Relaxed structures: CuBe4P3

In CuBe4P3 at 1 GPa, every Be atom was replaced by Mg, Cd or Sn. Each began in the structure of CuBe4P3, and the atoms and the lattice relaxed at 1 GPa within its symmetry.

CuBe4P3 (P-6m2), at 1 GPa, relaxed in r2SCAN (VASP):
{"group": "P-6m2", "cell": {"a": 3.901, "c": 7.703}, "sites": [["Be", "1a", 0, 0, 0], ["Be", "1b", 0, 0, 0.5], ["Be", "2h", "1/3", "2/3", 0.1825], ["Cu", "1f", "2/3", "1/3", 0.5], ["P", "1d", "1/3", "2/3", 0.5], ["P", "2i", "2/3", "1/3", 0.1418]]}

CuBe4P3 (P-6m2), at 1 GPa, relaxed in PBEsol (GPAW):
{"group": "P-6m2", "cell": {"a": 3.907, "c": 7.559}, "sites": [["Be", "1a", 0, 0, 0], ["Be", "1b", 0, 0, 0.5], ["Be", "2h", "1/3", "2/3", 0.1876], ["Cu", "1f", "2/3", "1/3", 0.5], ["P", "1d", "1/3", "2/3", 0.5], ["P", "2i", "2/3", "1/3", 0.1472]]}

CuMg4P3 (P-6m2), at 1 GPa, relaxed in r2SCAN (VASP):
{"group": "P-6m2", "cell": {"a": 4.466, "c": 8.517}, "sites": [["Cu", "1f", "2/3", "1/3", 0.5], ["Mg", "1a", 0, 0, 0], ["Mg", "1b", 0, 0, 0.5], ["Mg", "2h", "1/3", "2/3", 0.2022], ["P", "1d", "1/3", "2/3", 0.5], ["P", "2i", "2/3", "1/3", 0.1347]]}

CuCd4P3 (P-6m2), at 1 GPa, relaxed in r2SCAN (VASP):
{"group": "P-6m2", "cell": {"a": 4.618, "c": 8.721}, "sites": [["Cd", "1a", 0, 0, 0], ["Cd", "1b", 0, 0, 0.5], ["Cd", "2h", "1/3", "2/3", 0.1928], ["Cu", "1f", "2/3", "1/3", 0.5], ["P", "1d", "1/3", "2/3", 0.5], ["P", "2i", "2/3", "1/3", 0.1325]]}

CuCd4P3 (P-6m2), at 1 GPa, relaxed in PBEsol (GPAW):
{"group": "P-6m2", "cell": {"a": 4.568, "c": 8.51}, "sites": [["Cd", "1a", 0, 0, 0], ["Cd", "1b", 0, 0, 0.5], ["Cd", "2h", "1/3", "2/3", 0.1912], ["Cu", "1f", "2/3", "1/3", 0.5], ["P", "1d", "1/3", "2/3", 0.5], ["P", "2i", "2/3", "1/3", 0.1367]]}

CuSn4P3 (P-6m2), at 1 GPa, relaxed in r2SCAN (VASP):
{"group": "P-6m2", "cell": {"a": 4.861, "c": 8.375}, "sites": [["Cu", "1f", "2/3", "1/3", 0.5], ["P", "1d", "1/3", "2/3", 0.5], ["P", "2i", "2/3", "1/3", 0.2244], ["Sn", "1a", 0, 0, 0], ["Sn", "1b", 0, 0, 0.5], ["Sn", "2h", "1/3", "2/3", 0.1835]]}

CuSn4P3 (P-6m2), at 1 GPa, relaxed in PBEsol (GPAW):
{"group": "P-6m2", "cell": {"a": 4.815, "c": 8.252}, "sites": [["Cu", "1f", "2/3", "1/3", 0.5], ["P", "1d", "1/3", "2/3", 0.5], ["P", "2i", "2/3", "1/3", 0.2198], ["Sn", "1a", 0, 0, 0], ["Sn", "1b", 0, 0, 0.5], ["Sn", "2h", "1/3", "2/3", 0.1832]]}
